Relaxed structures: Fm-3m SrS(100) on I-4 ZnGa2Te4(100)

4 cells of SrS(100) on 1 of ZnGa2Te4(100), with [001] along [010]; the film is strained by −0.8% and −1.9% in the plane and +0.7% along its normal. The learned potential PET-MAD placed the film on the substrate, for up to three pairs of terminations. DFT then relaxed up to 6 Å on each side of the interface, with the rest of the substrate held and the rest of the film rigid, and the same atoms of each slab alone.

The interface (16 Ga, 24 S, 24 Sr, 32 Te and 8 Zn atoms), relaxed in r2SCAN+rVV10:
104
Lattice="5.9775 0 0 0 11.8225 0 0 0 56" pbc="T T F"
Te 4.536 7.309 6.84
Te 1.435 10.416 6.927
Ga 5.94 8.798 8.346
Zn 3.367 6.391 8.862
Ga 2.614 11.374 8.929
Te 1.415 1.615 9.932
Te 4.578 4.334 9.953
Te 1.5 7.566 10.194
Te 4.485 10.184 10.19
Zn 0.006 0.038 11.576
Ga 3.004 2.971 11.572
Ga 0.007 5.898 11.565
Te 4.397 7.489 12.963
Te 1.596 10.245 12.979
Te 4.569 1.577 13.167
Te 1.393 4.334 13.151
Ga 2.989 0 14.559
Zn 2.989 5.911 14.559
Ga 0 8.867 14.559
Te 1.409 1.577 15.952
Te 4.585 4.334 15.968
Te 4.381 10.245 16.14
Te 1.58 7.489 16.155
Zn 0 0 17.548
Ga 2.989 2.956 17.548
Ga 0 5.911 17.548
Te 4.397 7.489 18.941
Te 1.596 10.245 18.957
Te 4.569 1.577 19.144
Te 1.393 4.334 19.128
Ga 2.989 0 20.537
Zn 2.989 5.911 20.537
Ga 0 8.867 20.537
Te 1.409 1.577 21.93
Te 4.585 4.334 21.945
Te 1.58 7.489 22.133
Te 4.381 10.245 22.117
Zn 0 0 23.526
Ga 2.989 2.956 23.526
Ga 0 5.911 23.526
Te 4.397 7.489 24.918
Te 1.596 10.245 24.934
Te 4.569 1.577 25.122
Te 1.393 4.334 25.106
Zn 2.971 5.961 26.51
Ga 5.973 8.869 26.51
Ga 2.984 11.806 26.515
Te 1.5 1.649 27.872
Te 4.462 4.298 27.908
Te 4.386 10.223 28.118
Te 1.563 7.526 28.172
Zn 5.651 0.424 29.186
Ga 0.372 5.441 29.178
Ga 3.036 2.871 29.715
Te 4.463 1.357 31.204
Te 1.545 4.433 31.193
Sr 5.829 3.026 34.032
S 2.861 8.947 34.031
S 5.877 0.048 34.099
Sr 2.864 0.063 34.07
S 2.835 3.048 34.082
Sr 2.86 6.015 34.089
S 5.832 6.001 34.051
Sr 5.85 8.94 34.107
S 2.863 0.078 37.066
Sr 5.85 0.081 37.068
Sr 2.849 3.034 37.063
S 5.838 3.032 37.055
S 2.854 5.993 37.068
Sr 5.844 5.98 37.056
Sr 2.858 8.948 37.054
S 5.847 8.94 37.071
Sr 2.856 0.077 40.083
S 5.845 0.077 40.083
S 2.856 3.033 40.083
Sr 5.845 3.033 40.083
Sr 2.856 5.988 40.083
S 5.845 5.988 40.083
S 2.856 8.944 40.083
Sr 5.845 8.944 40.083
S 2.856 0.077 43.116
Sr 5.845 0.077 43.116
Sr 2.856 3.033 43.116
S 5.845 3.033 43.116
S 2.856 5.988 43.116
Sr 5.845 5.988 43.116
Sr 2.856 8.944 43.116
S 5.845 8.944 43.116
Sr 2.861 0.079 46.15
S 5.849 0.081 46.133
S 2.86 3.037 46.133
Sr 5.85 3.035 46.15
Sr 2.861 5.991 46.15
S 5.849 5.992 46.133
S 2.86 8.948 46.133
Sr 5.85 8.946 46.15
S 2.86 0.08 49.149
Sr 5.849 0.078 49.105
Sr 2.86 3.034 49.105
S 5.849 3.035 49.149
S 2.86 5.991 49.149
Sr 5.849 5.989 49.105
Sr 2.86 8.945 49.105
S 5.849 8.947 49.149

The strained slab of Fm-3m SrS(100) alone (24 S and 24 Sr atoms), relaxed in r2SCAN+rVV10:
48
Lattice="5.9775 0 0 0 11.8225 0 0 0 28.8" pbc="T T F"
S 5.85 0.066 6.848
S 2.86 8.935 6.848
Sr 2.863 0.066 6.896
S 2.862 3.021 6.851
Sr 5.851 3.021 6.896
Sr 2.862 5.977 6.897
S 5.851 5.978 6.851
Sr 5.851 8.933 6.896
Sr 5.849 0.067 9.85
S 2.859 0.069 9.87
Sr 2.86 3.023 9.852
S 5.848 3.023 9.871
S 2.859 5.978 9.871
Sr 5.848 5.977 9.851
Sr 2.859 8.933 9.851
S 5.849 8.934 9.869
Sr 2.859 0.066 12.886
S 5.848 0.066 12.886
S 2.859 3.022 12.886
Sr 5.848 3.022 12.886
Sr 2.859 5.978 12.886
S 5.848 5.978 12.886
S 2.859 8.933 12.886
Sr 5.848 8.933 12.886
S 2.859 0.066 15.919
Sr 5.848 0.066 15.919
Sr 2.859 3.022 15.919
S 5.848 3.022 15.919
S 2.859 5.978 15.919
Sr 5.848 5.978 15.919
Sr 2.859 8.933 15.919
S 5.848 8.933 15.919
S 5.852 0.07 18.936
S 2.864 3.026 18.936
S 5.852 5.982 18.936
S 2.864 8.937 18.936
Sr 2.864 0.069 18.953
Sr 5.853 3.024 18.953
Sr 2.864 5.98 18.953
Sr 5.853 8.935 18.953
Sr 5.852 0.068 21.908
Sr 2.863 3.023 21.908
Sr 5.852 5.979 21.908
Sr 2.863 8.934 21.908
S 2.864 0.069 21.952
S 5.852 3.025 21.952
S 2.864 5.98 21.952
S 5.852 8.936 21.952
